Relaxed structures from a DFT study of these cases:
- the reaction Zr* + THF(g) → Zr(THF)* at a top Zr atom (originally bonded to 6 F) on β-ZrF4(100)
- the reaction Zr(THF)* + 4 F* → Zr vacancy + ZrF4(THF)(g) at a top Zr atom (originally bonded to 6 F) on β-ZrF4(100)
- the reaction Zr* + 4 F* → Zr vacancy + ZrF4(g) at a top Zr atom (originally bonded to 6 F) on β-ZrF4(100)
- the reaction Zr* + 4 F* + THF(g) → Zr vacancy + ZrF4(THF)(g) at a top Zr atom (originally bonded to 6 F) on β-ZrF4(100)
- the etch reaction ZrF4(s) + THF(g) → ZrF4(THF)(g) of bulk ZrF4 (C2/c)
- a top Zr atom (originally bonded to 6 F) carrying 1 THF on β-ZrF4(100)

They can include metastable forms and reference structures, such as a clean host or a free molecule. Learned potentials proposed many of the starting structures, and made any amorphous part.

A slab (C4F128H8OZr32), relaxed in r2SCAN+rVV10 with the first 54 atoms held:
173
Lattice="12.5928 0 0 3.1541 12.1914 0 0 0 32.5" pbc="T T F"
F 8.293 0.229 6.013
F 3.203 1.425 6
F 3.574 6.325 6.014
F 11.076 7.521 6
F 10.513 4.226 6.604
F 6.764 6.041 6.618
F 5.794 10.322 6.604
F 14.638 12.137 6.618
F 1.495 4.386 6.896
F 9.369 10.482 6.896
F 5.878 0.895 7.079
F 13.751 6.991 7.079
F 4.005 3.724 7.285
F 11.879 9.819 7.285
Zr 4.113 1.719 7.613
Zr 2.83 5.574 7.57
Zr 11.987 7.815 7.613
Zr 10.704 11.67 7.57
F 10.845 2.102 8.087
F 6.126 8.197 8.088
F 8.74 5.354 8.188
F 4.021 11.45 8.188
F 11.486 5.972 8.32
F 6.767 12.068 8.32
F 4.787 5.819 8.4
F 12.66 11.915 8.4
Zr 11.532 0.152 8.48
Zr 10.416 4.125 8.471
Zr 6.812 6.248 8.48
Zr 5.697 10.221 8.471
F 7.436 0.999 9.049
F 2.662 2.151 9
F 2.717 7.094 9.049
F 10.536 8.247 9.001
F 0.376 1.393 9.327
F 5.309 2.244 9.284
F 8.855 3.015 9.265
F 12.305 3.808 9.312
F 6.688 4.335 9.289
F 8.249 7.488 9.327
F 13.182 8.34 9.285
F 4.135 9.111 9.265
F 7.586 9.904 9.312
F 14.561 10.431 9.289
F 2.225 4.56 9.396
F 10.1 10.656 9.396
F 10.72 0.757 10.428
Zr 7.088 2.545 10.386
Zr 1.327 2.974 10.4
F 10.132 5.055 10.414
F 6.001 6.853 10.428
Zr 2.369 8.641 10.386
Zr 9.201 9.069 10.4
F 5.413 11.15 10.414
F 6.201 0.956 11.441
F 14.093 7.046 11.444
F 9.709 7.288 11.447
F 1.83 1.193 11.455
F 8.639 1.644 11.489
F 3.094 3.339 11.497
F 8.028 4.057 11.456
F 3.923 7.741 11.485
F 10.959 9.438 11.497
F 13.495 9.577 11.545
F 3.309 10.154 11.46
F 8.664 10.746 11.531
F 12.281 2.46 11.568
F 5.622 3.468 11.564
F 13.396 4.637 11.551
F 7.565 8.556 11.564
Zr 9.382 5.393 12.338
Zr 4.661 11.485 12.348
F 12.211 0.099 12.371
Zr 10.61 1.464 12.367
F 10.289 3.486 12.389
F 7.495 6.197 12.364
Zr 5.884 7.561 12.369
F 5.575 9.585 12.381
F 12.961 11.782 12.739
F 5.093 5.681 12.753
F 11.388 5.677 12.774
F 6.665 11.781 12.79
F 2.693 5.182 13.133
F 12.48 7.881 13.124
F 10.56 11.265 13.127
F 4.603 1.786 13.183
Zr 4.294 3.816 13.178
Zr 13.401 5.991 13.164
Zr 12.181 9.911 13.168
Zr 8.683 12.078 13.151
F 6.915 1.261 13.947
F 1.491 0.651 13.986
F 9.301 1.785 13.972
F 2.646 2.85 14.05
F 8.603 4.34 14.006
F 9.386 6.754 13.963
F 2.174 7.35 13.995
F 4.567 7.885 13.97
F 8.374 10.125 14.013
F 3.907 10.424 14.017
F 11.809 1.857 14.1
F 6.217 3.658 14.072
F 13.085 4.064 14.071
F 7.084 7.965 14.077
F 10.563 8.925 14.066
F 14.094 9.739 14.059
F 4.901 0.155 15.106
Zr 7.815 2.723 15.1
F 4.162 4.612 15.12
F 12.709 6.321 15.095
Zr 8.857 8.407 15.128
Zr 3.099 8.832 15.142
F 12.044 10.721 15.09
Zr 0.969 2.306 15.16
F 9.604 3.218 16.052
F 4.897 9.233 16.109
F 8.243 0.972 16.208
F 2.666 1.463 16.203
F 6.056 2.204 16.176
F 8.056 6.762 16.193
F 3.507 7.033 16.213
F 13.936 8.322 16.235
F 9.762 10.017 16.233
F 1.891 3.875 16.289
F 10.452 7.56 16.262
F 0.297 0.703 16.352
F 12.168 3.064 16.484
F 7.381 4.22 16.52
F 7.465 9.148 16.469
F 2.692 10.376 16.462
Zr 4.526 1.109 17.037
Zr 12.364 7.227 17.045
Zr 11.247 11.237 17.038
Zr 3.338 5.131 17.056
F 11.47 5.357 17.125
F 13.277 11.736 17.144
F 6.774 11.453 17.187
F 5.383 5.7 17.252
F 11.953 9.289 17.346
F 4.127 3.196 17.353
F 14.081 6.059 17.416
F 9.398 12.171 17.437
Zr 10.618 3.569 17.894
Zr 7.319 5.739 17.9
Zr 5.999 9.572 17.929
Zr 15.172 11.838 17.991
F 4.503 11.054 18.124
F 11.217 1.549 18.229
F 9.267 5.305 18.199
F 7.035 7.656 18.448
F 8.981 2.823 18.57
F 4.578 8.482 18.609
H 1.948 1.456 18.841
F 4.343 1.138 18.922
F 3.396 5.134 18.938
F 12.171 7.198 18.914
F 11.363 11.329 18.912
F 14.517 10.569 19.228
H 13.224 2.543 19.415
F 11.576 3.957 19.491
F 6.849 4.968 19.549
F 6.79 10.132 19.562
C 1.251 1.684 19.651
O 0.353 0.525 19.803
H 4.033 10.86 20.608
H 6.107 12.059 20.807
H 2.916 2.303 20.872
C 3.964 11.892 20.945
C 1.966 1.783 20.977
C 2.13 0.315 21.364
H 1.342 2.32 21.695
H 3.184 11.981 21.702
H 2.312 0.174 22.428

A slab (C4F128H8OZr32), relaxed in r2SCAN+rVV10 with the first 54 atoms held:
173
Lattice="12.5928 0 0 3.1541 12.1914 0 0 0 32.5" pbc="T T F"
F 8.293 0.229 6.013
F 3.203 1.425 6
F 3.574 6.325 6.014
F 11.076 7.521 6
F 10.513 4.226 6.604
F 6.764 6.041 6.618
F 5.794 10.322 6.604
F 14.638 12.137 6.618
F 1.495 4.386 6.896
F 9.369 10.482 6.896
F 5.878 0.895 7.079
F 13.751 6.991 7.079
F 4.005 3.724 7.285
F 11.879 9.819 7.285
Zr 4.113 1.719 7.613
Zr 2.83 5.574 7.57
Zr 11.987 7.815 7.613
Zr 10.704 11.67 7.57
F 10.845 2.102 8.087
F 6.126 8.197 8.088
F 8.74 5.354 8.188
F 4.021 11.45 8.188
F 11.486 5.972 8.32
F 6.767 12.068 8.32
F 4.787 5.819 8.4
F 12.66 11.915 8.4
Zr 11.532 0.152 8.48
Zr 10.416 4.125 8.471
Zr 6.812 6.248 8.48
Zr 5.697 10.221 8.471
F 7.436 0.999 9.049
F 2.662 2.151 9
F 2.717 7.094 9.049
F 10.536 8.247 9.001
F 0.376 1.393 9.327
F 5.309 2.244 9.284
F 8.855 3.015 9.265
F 12.305 3.808 9.312
F 6.688 4.335 9.289
F 8.249 7.488 9.327
F 13.182 8.34 9.285
F 4.135 9.111 9.265
F 7.586 9.904 9.312
F 14.561 10.431 9.289
F 2.225 4.56 9.396
F 10.1 10.656 9.396
F 10.72 0.757 10.428
Zr 7.088 2.545 10.386
Zr 1.327 2.974 10.4
F 10.132 5.055 10.414
F 6.001 6.853 10.428
Zr 2.369 8.641 10.386
Zr 9.201 9.069 10.4
F 5.413 11.15 10.414
F 6.199 0.96 11.45
F 14.095 7.042 11.438
F 9.706 7.288 11.446
F 1.833 1.194 11.454
F 8.639 1.643 11.487
F 3.101 3.344 11.487
F 8.027 4.057 11.452
F 3.924 7.741 11.485
F 10.956 9.434 11.503
F 13.498 9.577 11.549
F 3.31 10.153 11.459
F 8.662 10.75 11.526
F 12.282 2.46 11.57
F 5.62 3.467 11.562
F 13.401 4.634 11.555
F 7.562 8.559 11.56
Zr 9.382 5.392 12.339
Zr 4.66 11.485 12.348
F 12.209 0.098 12.367
Zr 10.608 1.464 12.366
F 10.289 3.485 12.389
F 7.497 6.199 12.362
Zr 5.885 7.562 12.372
F 5.573 9.587 12.385
F 12.961 11.782 12.735
F 5.096 5.681 12.761
F 11.39 5.68 12.766
F 6.664 11.779 12.793
F 2.696 5.192 13.139
F 12.481 7.882 13.109
F 10.561 11.256 13.125
F 4.601 1.782 13.205
Zr 4.294 3.813 13.173
Zr 13.403 5.998 13.16
Zr 12.183 9.913 13.174
Zr 8.683 12.071 13.154
F 1.483 0.651 13.979
F 6.914 1.24 13.962
F 9.295 1.781 13.97
F 2.618 2.859 14.004
F 8.593 4.339 13.996
F 9.395 6.755 13.962
F 2.171 7.366 13.989
F 4.566 7.892 13.971
F 8.393 10.106 14.001
F 3.898 10.428 14.02
F 11.805 1.852 14.103
F 6.221 3.644 14.062
F 13.065 4.076 14.073
F 7.087 7.967 14.073
F 10.59 8.918 14.096
F 14.087 9.744 14.075
F 4.897 0.116 15.112
Zr 0.97 2.319 15.143
Zr 7.81 2.717 15.102
F 4.166 4.582 15.121
F 12.708 6.334 15.092
Zr 8.864 8.399 15.134
F 12.052 10.747 15.095
Zr 3.1 8.837 15.15
F 9.607 3.244 16.024
F 2.694 1.48 16.142
F 4.89 9.237 16.113
F 8.26 0.975 16.227
F 6.048 2.182 16.173
F 8.033 6.756 16.172
F 3.509 7.015 16.189
F 9.774 10.007 16.239
F 1.891 3.879 16.274
F 10.443 7.538 16.285
F 13.953 8.316 16.253
F 0.349 0.716 16.364
F 12.161 3.049 16.484
F 7.364 4.215 16.505
F 7.466 9.155 16.461
F 15.272 10.392 16.483
Zr 4.512 1.079 17.033
Zr 12.369 7.219 17.049
Zr 11.257 11.236 17.048
Zr 3.347 5.123 17.055
F 11.501 5.34 17.147
F 6.692 11.449 17.196
F 13.298 11.719 17.218
F 5.382 5.699 17.255
F 11.964 9.282 17.332
F 4.125 3.18 17.357
F 14.092 6.053 17.415
F 9.389 12.153 17.432
Zr 10.592 3.559 17.884
Zr 7.321 5.73 17.896
Zr 6.013 9.507 17.942
Zr 15.231 11.881 18
F 9.267 5.302 18.157
F 4.429 10.845 18.218
F 11.213 1.564 18.264
H 1.987 2.241 18.505
F 8.927 2.809 18.488
F 7.153 7.65 18.462
F 4.678 8.272 18.55
F 4.308 1.102 18.915
F 3.379 5.101 18.938
F 12.202 7.205 18.92
F 11.329 11.289 18.924
H 13.063 2.843 19.234
O 0.791 0.812 19.435
C 1.319 2.185 19.364
F 6.851 4.953 19.541
F 14.587 10.924 19.494
F 11.371 4.017 19.559
F 6.799 10.1 19.564
H 5.504 11.94 20.329
C 1.383 0.161 20.617
H 3.109 2.356 20.558
C 2.032 2.433 20.689
H 3.853 11.561 20.913
H 1.796 3.423 21.074
C 1.518 1.306 21.589
H 0.546 1.554 22.018
H 2.21 1.07 22.396

A slab (C4F128H8OZr32), relaxed in r2SCAN+rVV10 with the first 54 atoms held:
173
Lattice="12.5928 0 0 3.1541 12.1914 0 0 0 32.5" pbc="T T F"
F 8.293 0.229 6.013
F 3.203 1.425 6
F 3.574 6.325 6.014
F 11.076 7.521 6
F 10.513 4.226 6.604
F 6.764 6.041 6.618
F 5.794 10.322 6.604
F 14.638 12.137 6.618
F 1.495 4.386 6.896
F 9.369 10.482 6.896
F 5.878 0.895 7.079
F 13.751 6.991 7.079
F 4.005 3.724 7.285
F 11.879 9.819 7.285
Zr 4.113 1.719 7.613
Zr 2.83 5.574 7.57
Zr 11.987 7.815 7.613
Zr 10.704 11.67 7.57
F 10.845 2.102 8.087
F 6.126 8.197 8.088
F 8.74 5.354 8.188
F 4.021 11.45 8.188
F 11.486 5.972 8.32
F 6.767 12.068 8.32
F 4.787 5.819 8.4
F 12.66 11.915 8.4
Zr 11.532 0.152 8.48
Zr 10.416 4.125 8.471
Zr 6.812 6.248 8.48
Zr 5.697 10.221 8.471
F 7.436 0.999 9.049
F 2.662 2.151 9
F 2.717 7.094 9.049
F 10.536 8.247 9.001
F 0.376 1.393 9.327
F 5.309 2.244 9.284
F 8.855 3.015 9.265
F 12.305 3.808 9.312
F 6.688 4.335 9.289
F 8.249 7.488 9.327
F 13.182 8.34 9.285
F 4.135 9.111 9.265
F 7.586 9.904 9.312
F 14.561 10.431 9.289
F 2.225 4.56 9.396
F 10.1 10.656 9.396
F 10.72 0.757 10.428
Zr 7.088 2.545 10.386
Zr 1.327 2.974 10.4
F 10.132 5.055 10.414
F 6.001 6.853 10.428
Zr 2.369 8.641 10.386
Zr 9.201 9.069 10.4
F 5.413 11.15 10.414
F 6.199 0.955 11.438
F 14.09 7.048 11.445
F 9.709 7.287 11.447
F 1.831 1.194 11.453
F 8.638 1.644 11.49
F 3.095 3.34 11.495
F 8.028 4.056 11.46
F 13.395 4.638 11.55
F 3.923 7.741 11.486
F 10.961 9.439 11.494
F 13.494 9.579 11.543
F 3.309 10.152 11.459
F 8.665 10.743 11.533
F 12.28 2.461 11.566
F 5.624 3.467 11.564
F 7.567 8.553 11.565
Zr 9.383 5.392 12.34
Zr 4.662 11.485 12.346
F 12.211 0.097 12.367
Zr 10.61 1.464 12.367
F 10.289 3.487 12.39
F 7.495 6.194 12.368
Zr 5.886 7.56 12.368
F 5.577 9.583 12.377
F 5.092 5.681 12.749
F 12.961 11.785 12.744
F 11.388 5.679 12.775
F 6.666 11.781 12.787
F 2.692 5.183 13.132
F 12.479 7.883 13.13
F 10.56 11.269 13.128
F 4.602 1.788 13.182
Zr 4.293 3.817 13.178
Zr 13.4 5.99 13.165
Zr 12.181 9.912 13.166
Zr 8.683 12.081 13.151
F 6.915 1.27 13.939
F 1.493 0.651 13.979
F 9.302 1.791 13.979
F 2.646 2.851 14.047
F 8.614 4.34 14.021
F 9.388 6.753 13.964
F 2.176 7.351 13.99
F 4.573 7.881 13.971
F 8.37 10.129 14.017
F 3.914 10.421 14.012
F 11.809 1.858 14.092
F 6.219 3.665 14.073
F 13.083 4.064 14.066
F 7.087 7.963 14.079
F 10.554 8.929 14.054
F 14.097 9.74 14.053
F 4.906 0.161 15.106
Zr 7.81 2.724 15.101
F 4.163 4.614 15.117
F 12.717 6.32 15.099
Zr 8.86 8.41 15.126
Zr 3.101 8.829 15.133
F 12.037 10.708 15.091
Zr 0.969 2.304 15.158
F 9.585 3.189 16.098
F 4.899 9.229 16.112
F 8.22 0.964 16.202
F 2.658 1.467 16.199
F 6.048 2.202 16.179
F 8.075 6.76 16.2
F 3.503 7.035 16.211
F 13.935 8.333 16.233
F 9.761 10.024 16.236
F 0.282 0.699 16.33
F 1.889 3.882 16.285
F 10.467 7.572 16.255
F 2.704 10.38 16.433
F 12.16 3.068 16.467
F 7.377 4.213 16.534
F 7.47 9.139 16.471
Zr 4.51 1.109 17.043
Zr 12.373 7.236 17.05
Zr 11.247 11.243 17.038
Zr 3.34 5.133 17.057
F 11.476 5.367 17.135
F 6.764 11.443 17.148
F 13.279 11.754 17.095
F 5.393 5.708 17.234
F 4.129 3.203 17.357
F 14.083 6.066 17.423
F 11.951 9.301 17.364
F 9.385 12.173 17.465
Zr 10.652 3.572 17.906
Zr 7.321 5.745 17.897
Zr 6.001 9.585 17.923
Zr 15.165 11.818 17.973
F 4.499 11.099 18.122
F 11.235 1.532 18.221
F 9.269 5.29 18.198
F 7.016 7.662 18.447
F 4.567 8.531 18.629
F 9.057 2.82 18.674
F 4.234 1.118 18.915
F 3.432 5.185 18.933
F 12.165 7.208 18.918
F 11.406 11.386 18.911
F 14.448 10.468 19.098
F 11.675 3.917 19.472
F 6.809 10.159 19.542
F 6.86 4.981 19.552
O 0.193 0.408 19.901
H 2.251 0.196 20.109
H 10.808 0.46 20.591
C 4.512 12.085 20.649
H 4.436 10.996 20.674
H 11.735 1.979 20.754
C 11.769 0.897 20.865
C 1.203 0.502 22.021
H 1.566 1.532 22.026
C 12.282 0.457 22.218
H 15.11 11.63 22.441
H 4.907 12.126 22.771
H 11.928 1.118 23.008

A molecule (C4F4H8OZr), relaxed in r2SCAN+rVV10:
18
C4F4H8OZr
Zr 2.596 -0.469 -0.202
F 4.435 -0.991 -0.291
F 1.821 -2.048 0.57
F 2.737 1.017 1.006
F 2.259 -0.202 -2.075
O 0.396 0.245 -0.154
C -0.594 -0.165 -1.138
C -1.904 0.353 -0.583
C -1.712 0.139 0.918
C -0.256 0.525 1.122
H -0.585 -1.258 -1.203
H -0.29 0.259 -2.091
H -2.017 1.415 -0.811
H -2.763 -0.182 -0.986
H -2.382 0.741 1.53
H -1.865 -0.912 1.171
H -0.12 1.588 1.323
H 0.245 -0.055 1.896
